Relaxed crystal structures

W4S9 (R3m), relaxed in r2SCAN+D4:
{"group": "R3m", "cell": {"a": 6.352, "c": 23.563}, "sites": [["W", "9b", 0.1692, 0.8308, 0.5], ["W", "3a", 0, 0, 0.1675], ["S", "3a", 0, 0, 0.564], ["S", "3a", 0, 0, 0.4349], ["S", "9b", 0.4995, 0.5005, 0.567], ["S", "9b", 0.5013, 0.4987, 0.4338], ["S", "3a", 0, 0, 0.6462]]}

W26S53 (Cm), relaxed in r2SCAN+D4:
{"group": "Cm", "cell": {"a": 13.468, "b": 41.247, "c": 5.497, "beta": 97.76}, "sites": [["W", "2a", 0.2214, 0, 0.4071], ["W", "4b", 0.2233, 0.0398, 0.8941], ["W", "4b", 0.2294, 0.077, 0.3986], ["W", "4b", 0.2346, 0.1157, 0.9021], ["W", "4b", 0.2396, 0.1541, 0.402], ["W", "4b", 0.2441, 0.1925, 0.9033], ["W", "4b", 0.2482, 0.2309, 0.4046], ["W", "4b", 0.252, 0.2693, 0.9055], ["W", "4b", 0.2558, 0.3076, 0.4065], ["W", "4b", 0.2598, 0.346, 0.9077], ["W", "4b", 0.2638, 0.3845, 0.4088], ["W", "4b", 0.2686, 0.4228, 0.9098], ["W", "4b", 0.2712, 0.4614, 0.4119], ["W", "2a", 0.7732, 0, 0.9135], ["S", "2a", 0.3308, 0, 0.1027], ["S", "4b", 0.3423, 0.0377, 0.6061], ["S", "4b", 0.3465, 0.0758, 0.1044], ["S", "4b", 0.3514, 0.1141, 0.6061], ["S", "4b", 0.3568, 0.1526, 0.1075], ["S", "4b", 0.3612, 0.1911, 0.6087], ["S", "4b", 0.3653, 0.2296, 0.1099], ["S", "4b", 0.3691, 0.268, 0.611], ["S", "4b", 0.3729, 0.3064, 0.1121], ["S", "4b", 0.3768, 0.3448, 0.6131], ["S", "4b", 0.381, 0.3831, 0.1146], ["S", "4b", 0.3847, 0.4218, 0.6144], ["S", "4b", 0.3879, 0.4607, 0.1163], ["S", "2a", 0.8887, 0, 0.6161], ["S", "2a", 0.1087, 0, 0.0255], ["S", "4b", 0.107, 0.0399, 0.5238], ["S", "4b", 0.1117, 0.0791, 0.0282], ["S", "4b", 0.1181, 0.1172, 0.5292], ["S", "4b", 0.1225, 0.1557, 0.0305], ["S", "4b", 0.127, 0.1939, 0.5316], ["S", "4b", 0.1311, 0.2322, 0.0326], ["S", "4b", 0.1349, 0.2705, 0.5335], ["S", "4b", 0.1387, 0.3089, 0.0344], ["S", "4b", 0.1427, 0.3473, 0.5355], ["S", "4b", 0.1469, 0.3857, 0.0366], ["S", "4b", 0.1507, 0.424, 0.5385], ["S", "4b", 0.1556, 0.4617, 0.0391], ["S", "2a", 0.6565, 0, 0.5452], ["S", "2a", 0.4744, 0, 0.1574]]}

W26S53 (P1), relaxed in r2SCAN+D4:
{"group": "P1", "cell": {"a": 5.497, "b": 41.236, "c": 14.358, "alpha": 28.48, "beta": 82.72, "gamma": 90}, "sites": [["W", "1a", 0.333, 0, 0.5], ["W", "1a", 0.8421, 0.0451, 0.4774], ["W", "1a", 0.3474, 0.09, 0.4566], ["W", "1a", 0.8514, 0.1331, 0.4376], ["W", "1a", 0.3673, 0.1754, 0.429], ["W", "1a", 0.8538, 0.2145, 0.4307], ["W", "1a", 0.3525, 0.2483, 0.4422], ["W", "1a", 0.8507, 0.2836, 0.4532], ["W", "1a", 0.3455, 0.3186, 0.4644], ["W", "1a", 0.8423, 0.354, 0.474], ["W", "1a", 0.3398, 0.3901, 0.4819], ["W", "1a", 0.8377, 0.4268, 0.488], ["W", "1a", 0.3363, 0.4639, 0.4924], ["W", "1a", 0.8352, 0.5013, 0.4963], ["W", "1a", 0.334, 0.5388, 0.4999], ["W", "1a", 0.8324, 0.5759, 0.5044], ["W", "1a", 0.3302, 0.6126, 0.5105], ["W", "1a", 0.8273, 0.6486, 0.5183], ["W", "1a", 0.3239, 0.6841, 0.5278], ["W", "1a", 0.8203, 0.7194, 0.5382], ["W", "1a", 0.3163, 0.7543, 0.5494], ["W", "1a", 0.8148, 0.7907, 0.5563], ["W", "1a", 0.3144, 0.828, 0.5601], ["W", "1a", 0.8159, 0.8687, 0.5533], ["W", "1a", 0.3187, 0.9109, 0.5413], ["W", "1a", 0.8257, 0.9552, 0.5214], ["S", "1a", 0.9216, 0.931, 0.736], ["S", "1a", 0.4299, 0.9763, 0.7133], ["S", "1a", 0.9367, 0.0201, 0.6935], ["S", "1a", 0.4449, 0.0625, 0.6777], ["S", "1a", 0.954, 0.1076, 0.652], ["S", "1a", 0.447, 0.1393, 0.6711], ["S", "1a", 0.9413, 0.1746, 0.6792], ["S", "1a", 0.4379, 0.2096, 0.6895], ["S", "1a", 0.9338, 0.2446, 0.701], ["S", "1a", 0.4305, 0.2803, 0.7105], ["S", "1a", 0.9278, 0.3167, 0.718], ["S", "1a", 0.4257, 0.3537, 0.7239], ["S", "1a", 0.9244, 0.391, 0.7285], ["S", "1a", 0.4233, 0.4285, 0.7321], ["S", "1a", 0.9225, 0.4658, 0.736], ["S", "1a", 0.4211, 0.5028, 0.7407], ["S", "1a", 0.9189, 0.5391, 0.7469], ["S", "1a", 0.4161, 0.5749, 0.7547], ["S", "1a", 0.9127, 0.6104, 0.764], ["S", "1a", 0.4089, 0.6454, 0.7747], ["S", "1a", 0.9045, 0.6811, 0.7847], ["S", "1a", 0.4024, 0.7177, 0.7926], ["S", "1a", 0.9009, 0.7567, 0.7941], ["S", "1a", 0.4028, 0.7979, 0.7893], ["S", "1a", 0.9064, 0.8413, 0.776], ["S", "1a", 0.4139, 0.8859, 0.7578], ["S", "1a", 0.0785, 0.0689, 0.2636], ["S", "1a", 0.5853, 0.114, 0.2422], ["S", "1a", 0.0938, 0.1593, 0.2192], ["S", "1a", 0.597, 0.2041, 0.2019], ["S", "1a", 0.0986, 0.2447, 0.2007], ["S", "1a", 0.5996, 0.2866, 0.1951], ["S", "1a", 0.0994, 0.3231, 0.2044], ["S", "1a", 0.5942, 0.3572, 0.2178], ["S", "1a", 0.0912, 0.3926, 0.2279], ["S", "1a", 0.5878, 0.4278, 0.2376], ["S", "1a", 0.085, 0.4635, 0.2456], ["S", "1a", 0.583, 0.4999, 0.2517], ["S", "1a", 0.0812, 0.5368, 0.2564], ["S", "1a", 0.58, 0.5742, 0.2603], ["S", "1a", 0.0786, 0.6116, 0.2641], ["S", "1a", 0.5769, 0.649, 0.2685], ["S", "1a", 0.0746, 0.6859, 0.2744], ["S", "1a", 0.5719, 0.7223, 0.2819], ["S", "1a", 0.0687, 0.7581, 0.2913], ["S", "1a", 0.5652, 0.7933, 0.3018], ["S", "1a", 0.0628, 0.8285, 0.3114], ["S", "1a", 0.5592, 0.8631, 0.3212], ["S", "1a", 0.0633, 0.9002, 0.3234], ["S", "1a", 0.5598, 0.9391, 0.3194], ["S", "1a", 0.0662, 0.9813, 0.3029], ["S", "1a", 0.5712, 0.0245, 0.2852], ["S", "1a", 0.8652, 0.0194, 0.9429]]}

W26S53 (P1), relaxed in r2SCAN+D4:
{"group": "P1", "cell": {"a": 8.397, "b": 27.102, "c": 12.121, "alpha": 36.3, "beta": 81.44, "gamma": 95.08}, "sites": [["W", "1a", 0.097, 0.0726, 0.477], ["W", "1a", 0.7545, 0.1147, 0.4663], ["W", "1a", 0.4154, 0.1572, 0.4517], ["W", "1a", 0.0619, 0.1987, 0.4463], ["W", "1a", 0.7194, 0.2361, 0.4511], ["W", "1a", 0.3772, 0.2779, 0.4462], ["W", "1a", 0.0261, 0.311, 0.4565], ["W", "1a", 0.6781, 0.3473, 0.4624], ["W", "1a", 0.3292, 0.3836, 0.4684], ["W", "1a", 0.9811, 0.4191, 0.4767], ["W", "1a", 0.6328, 0.4549, 0.4837], ["W", "1a", 0.2844, 0.4906, 0.4912], ["W", "1a", 0.936, 0.5263, 0.4986], ["W", "1a", 0.5877, 0.5621, 0.5058], ["W", "1a", 0.2392, 0.5978, 0.5132], ["W", "1a", 0.8909, 0.6338, 0.52], ["W", "1a", 0.5429, 0.6699, 0.5263], ["W", "1a", 0.1945, 0.7054, 0.5337], ["W", "1a", 0.847, 0.7431, 0.5366], ["W", "1a", 0.4991, 0.7809, 0.5384], ["W", "1a", 0.1547, 0.82, 0.5371], ["W", "1a", 0.8097, 0.8602, 0.5324], ["W", "1a", 0.4671, 0.9022, 0.5226], ["W", "1a", 0.1234, 0.9432, 0.5168], ["W", "1a", 0.7811, 0.9865, 0.5019], ["W", "1a", 0.4388, 0.0296, 0.489], ["S", "1a", 0.9259, 0.9186, 0.7332], ["S", "1a", 0.5838, 0.9612, 0.7199], ["S", "1a", 0.2425, 0.0042, 0.707], ["S", "1a", 0.8979, 0.0454, 0.6977], ["S", "1a", 0.5523, 0.085, 0.6902], ["S", "1a", 0.215, 0.1325, 0.6628], ["S", "1a", 0.8619, 0.1616, 0.6855], ["S", "1a", 0.5131, 0.1987, 0.688], ["S", "1a", 0.1685, 0.235, 0.6918], ["S", "1a", 0.8192, 0.2703, 0.6995], ["S", "1a", 0.4706, 0.3063, 0.7057], ["S", "1a", 0.1225, 0.3418, 0.7134], ["S", "1a", 0.7738, 0.3774, 0.7209], ["S", "1a", 0.4258, 0.4133, 0.728], ["S", "1a", 0.0774, 0.449, 0.7354], ["S", "1a", 0.7291, 0.485, 0.7424], ["S", "1a", 0.3811, 0.521, 0.7494], ["S", "1a", 0.0323, 0.5568, 0.7567], ["S", "1a", 0.6849, 0.5939, 0.7622], ["S", "1a", 0.3376, 0.6308, 0.7678], ["S", "1a", 0.9904, 0.6689, 0.7713], ["S", "1a", 0.644, 0.7083, 0.7715], ["S", "1a", 0.2997, 0.7492, 0.7683], ["S", "1a", 0.9548, 0.7898, 0.7649], ["S", "1a", 0.6118, 0.8328, 0.7543], ["S", "1a", 0.2704, 0.8753, 0.7448], ["S", "1a", 0.0742, 0.0827, 0.2647], ["S", "1a", 0.7323, 0.126, 0.2512], ["S", "1a", 0.3904, 0.1694, 0.2365], ["S", "1a", 0.0472, 0.2122, 0.2268], ["S", "1a", 0.7081, 0.2552, 0.22], ["S", "1a", 0.3597, 0.2959, 0.2169], ["S", "1a", 0.0122, 0.3367, 0.2155], ["S", "1a", 0.6702, 0.3752, 0.2173], ["S", "1a", 0.3185, 0.4132, 0.2215], ["S", "1a", 0.9709, 0.4479, 0.2313], ["S", "1a", 0.6227, 0.4842, 0.2376], ["S", "1a", 0.2739, 0.5204, 0.2446], ["S", "1a", 0.9258, 0.5559, 0.2521], ["S", "1a", 0.5774, 0.5918, 0.2593], ["S", "1a", 0.229, 0.6275, 0.2666], ["S", "1a", 0.8808, 0.6632, 0.2738], ["S", "1a", 0.5323, 0.6989, 0.2808], ["S", "1a", 0.1839, 0.7345, 0.2879], ["S", "1a", 0.8359, 0.7708, 0.2931], ["S", "1a", 0.4869, 0.8064, 0.2985], ["S", "1a", 0.14, 0.8414, 0.3047], ["S", "1a", 0.7895, 0.879, 0.3056], ["S", "1a", 0.4468, 0.919, 0.2987], ["S", "1a", 0.1023, 0.9572, 0.3], ["S", "1a", 0.7601, 0.9993, 0.2849], ["S", "1a", 0.4159, 0.0406, 0.2754], ["S", "1a", 0.1191, 0.0269, 0.95]]}

W26S53 (P1), relaxed in r2SCAN+D4:
{"group": "P1", "cell": {"a": 8.397, "b": 27.104, "c": 10.341, "alpha": 39.98, "beta": 93.22, "gamma": 95.08}, "sites": [["W", "1a", 0.09, 0.0708, 0.477], ["W", "1a", 0.7444, 0.1128, 0.4642], ["W", "1a", 0.4008, 0.1551, 0.4463], ["W", "1a", 0.0455, 0.1973, 0.4368], ["W", "1a", 0.7046, 0.2358, 0.4393], ["W", "1a", 0.361, 0.278, 0.4314], ["W", "1a", 0.013, 0.3123, 0.4405], ["W", "1a", 0.6669, 0.3493, 0.4454], ["W", "1a", 0.3198, 0.3864, 0.4507], ["W", "1a", 0.9743, 0.4225, 0.4587], ["W", "1a", 0.628, 0.4589, 0.4655], ["W", "1a", 0.2817, 0.4953, 0.4727], ["W", "1a", 0.9354, 0.5317, 0.4797], ["W", "1a", 0.5892, 0.5681, 0.4867], ["W", "1a", 0.243, 0.6045, 0.4938], ["W", "1a", 0.8969, 0.641, 0.5007], ["W", "1a", 0.5507, 0.6772, 0.5082], ["W", "1a", 0.2044, 0.7138, 0.5147], ["W", "1a", 0.8584, 0.7505, 0.5207], ["W", "1a", 0.5123, 0.7867, 0.5275], ["W", "1a", 0.1658, 0.825, 0.5291], ["W", "1a", 0.8185, 0.8634, 0.5292], ["W", "1a", 0.4739, 0.9029, 0.5259], ["W", "1a", 0.1273, 0.9437, 0.5181], ["W", "1a", 0.7816, 0.986, 0.5048], ["W", "1a", 0.4359, 0.0274, 0.4956], ["S", "1a", 0.9978, 0.9359, 0.7351], ["S", "1a", 0.653, 0.9778, 0.7233], ["S", "1a", 0.3053, 0.021, 0.7081], ["S", "1a", 0.9593, 0.0625, 0.6941], ["S", "1a", 0.611, 0.1025, 0.684], ["S", "1a", 0.2649, 0.1488, 0.6524], ["S", "1a", 0.919, 0.1801, 0.6732], ["S", "1a", 0.5706, 0.2179, 0.6737], ["S", "1a", 0.2275, 0.2547, 0.6759], ["S", "1a", 0.8805, 0.2907, 0.6828], ["S", "1a", 0.5338, 0.3272, 0.6885], ["S", "1a", 0.1881, 0.3634, 0.6957], ["S", "1a", 0.8417, 0.3997, 0.7029], ["S", "1a", 0.4956, 0.4361, 0.7098], ["S", "1a", 0.1493, 0.4726, 0.7168], ["S", "1a", 0.8031, 0.5091, 0.7235], ["S", "1a", 0.4569, 0.5454, 0.7308], ["S", "1a", 0.1106, 0.582, 0.7376], ["S", "1a", 0.7648, 0.6185, 0.7447], ["S", "1a", 0.4183, 0.6549, 0.752], ["S", "1a", 0.0728, 0.6927, 0.7569], ["S", "1a", 0.7273, 0.7304, 0.7618], ["S", "1a", 0.3812, 0.7693, 0.7639], ["S", "1a", 0.0351, 0.8095, 0.762], ["S", "1a", 0.6901, 0.8511, 0.7563], ["S", "1a", 0.3439, 0.8922, 0.7499], ["S", "1a", 0.0017, 0.0641, 0.2659], ["S", "1a", 0.6549, 0.106, 0.2537], ["S", "1a", 0.31, 0.1483, 0.2367], ["S", "1a", 0.9632, 0.1914, 0.2227], ["S", "1a", 0.6224, 0.2348, 0.213], ["S", "1a", 0.2732, 0.2764, 0.206], ["S", "1a", 0.9251, 0.3181, 0.202], ["S", "1a", 0.584, 0.3575, 0.2018], ["S", "1a", 0.2335, 0.3965, 0.2043], ["S", "1a", 0.889, 0.4322, 0.2134], ["S", "1a", 0.5428, 0.4692, 0.2193], ["S", "1a", 0.196, 0.506, 0.226], ["S", "1a", 0.85, 0.5422, 0.2334], ["S", "1a", 0.5038, 0.5787, 0.2404], ["S", "1a", 0.1575, 0.6151, 0.2475], ["S", "1a", 0.8113, 0.6516, 0.2543], ["S", "1a", 0.4652, 0.6879, 0.2614], ["S", "1a", 0.1189, 0.7244, 0.2682], ["S", "1a", 0.7725, 0.7606, 0.2751], ["S", "1a", 0.4264, 0.7967, 0.282], ["S", "1a", 0.0798, 0.8334, 0.2867], ["S", "1a", 0.7325, 0.8696, 0.2914], ["S", "1a", 0.3874, 0.9054, 0.2957], ["S", "1a", 0.0372, 0.9433, 0.295], ["S", "1a", 0.6925, 0.9833, 0.2857], ["S", "1a", 0.3488, 0.0218, 0.2856], ["S", "1a", 0.2578, 0.067, 0.9398]]}

W26S53 (Pm), relaxed in r2SCAN+D4:
{"group": "Pm", "cell": {"a": 58.961, "b": 3.177, "c": 14.354, "beta": 33.2}, "sites": [["W", "1a", -0.008, 0, 0.4275], ["W", "1b", 0.0315, 0.5, 0.467], ["W", "1a", 0.0764, 0, 0.4736], ["W", "1b", 0.1235, 0.5, 0.4702], ["W", "1a", 0.1701, 0, 0.4692], ["W", "1b", 0.2135, 0.5, 0.4844], ["W", "1a", 0.2529, 0, 0.5191], ["W", "1b", 0.2888, 0.5, 0.5691], ["W", "1a", 0.3245, 0, 0.6197], ["W", "1b", 0.3611, 0.5, 0.6669], ["W", "1a", 0.3985, 0, 0.7104], ["W", "1b", 0.4363, 0.5, 0.7524], ["W", "1a", 0.4739, 0, 0.7953], ["W", "1b", 0.66, 0.5, 0.017], ["W", "1b", 0.5111, 0.5, 0.8396], ["W", "1a", 0.5482, 1, 0.8844], ["W", "1b", 0.7343, 0.5, 0.1063], ["W", "1b", 0.5854, 0.5, 0.9288], ["W", "1a", 0.7715, 0, 0.1507], ["W", "1a", 0.6227, 1, 0.9729], ["W", "1b", 0.8091, 0.5, 0.1936], ["W", "1a", 0.847, 1, 0.2354], ["W", "1a", 0.6972, 0, 1.0614], ["W", "1b", 0.8845, 0.5, 0.2784], ["W", "1a", 0.9211, 0, 0.3253], ["W", "1b", 0.9568, 0.5, 0.3761], ["S", "1a", 0.9757, 0, 0.6492], ["S", "1a", -0.0846, 1, 1.0669], ["S", "1b", 0.02, 0.5, 0.672], ["S", "1a", 0.0673, 0, 0.6705], ["S", "1b", 0.114, 0.5, 0.668], ["S", "1a", 0.1578, 1, 0.6749], ["S", "1b", 0.1975, 0.5, 0.7024], ["S", "1a", 0.233, 1, 0.7493], ["S", "1b", 0.2687, 0.5, 0.7998], ["S", "1b", 0.3564, 0.5, 0.4066], ["S", "1a", 0.3052, 0, 0.8482], ["S", "1b", 0.4294, 0.5, 0.4992], ["S", "1a", 0.3805, 0, 0.935], ["S", "1b", 0.5047, 0.5, 0.5841], ["S", "1a", 0.4553, 0, 1.0215], ["S", "1a", 0.5421, 1, 0.6281], ["S", "1b", 0.5793, 0.5, 0.6727], ["S", "1a", 0.5296, 1, 1.1108], ["S", "1a", 0.6164, 0, 0.7173], ["S", "1b", 0.6537, 0.5, 0.7615], ["S", "1a", 0.691, 0, 0.8055], ["S", "1b", 0.7283, 0.5, 0.8498], ["S", "1a", 0.7654, 0, 0.8946], ["S", "1b", 0.8025, 0.5, 0.9392], ["S", "1a", 0.9012, 0, 0.5553], ["S", "1b", 0.9364, 0.5, 0.6083], ["S", "1a", 0.0592, 0, 0.2647], ["S", "1a", 0.1128, 1, 0.0238], ["S", "1b", 0.1024, 0.5, 0.2731], ["S", "1a", 0.1482, 1, 0.2723], ["S", "1b", 0.1954, 0.5, 0.2696], ["S", "1a", 0.241, 1, 0.2796], ["S", "1b", 0.3426, 0.5, -0.1073], ["S", "1b", 0.2829, 0.5, 0.3091], ["S", "1a", 0.3206, 0, 0.3556], ["S", "1b", 0.4181, 0.5, -0.0224], ["S", "1a", 0.3925, 0, 0.4548], ["S", "1b", 0.4924, 0.5, 0.0662], ["S", "1a", 0.467, 0, 0.5415], ["S", "1b", 0.5669, 0.5, 0.1549], ["S", "1a", 0.6042, 0, 0.1989], ["S", "1b", 0.6414, 0.5, 0.2433], ["S", "1a", 0.6785, 0, 0.288], ["S", "1b", 0.7157, 0.5, 0.3327], ["S", "1a", 0.7533, 0, 0.3762], ["S", "1a", 0.8398, 1, -0.0172], ["S", "1b", 0.7911, 0.5, 0.4182], ["S", "1b", 0.8776, 0.5, 0.0247], ["S", "1a", 0.8286, 0, 0.4606], ["S", "1b", 0.8653, 0.5, 0.506], ["S", "1a", 0.9888, 0, 0.1622], ["S", "1b", 1.0243, 0.5, 0.2134], ["S", "1b", -0.0473, 0.5, 1.1125]]}
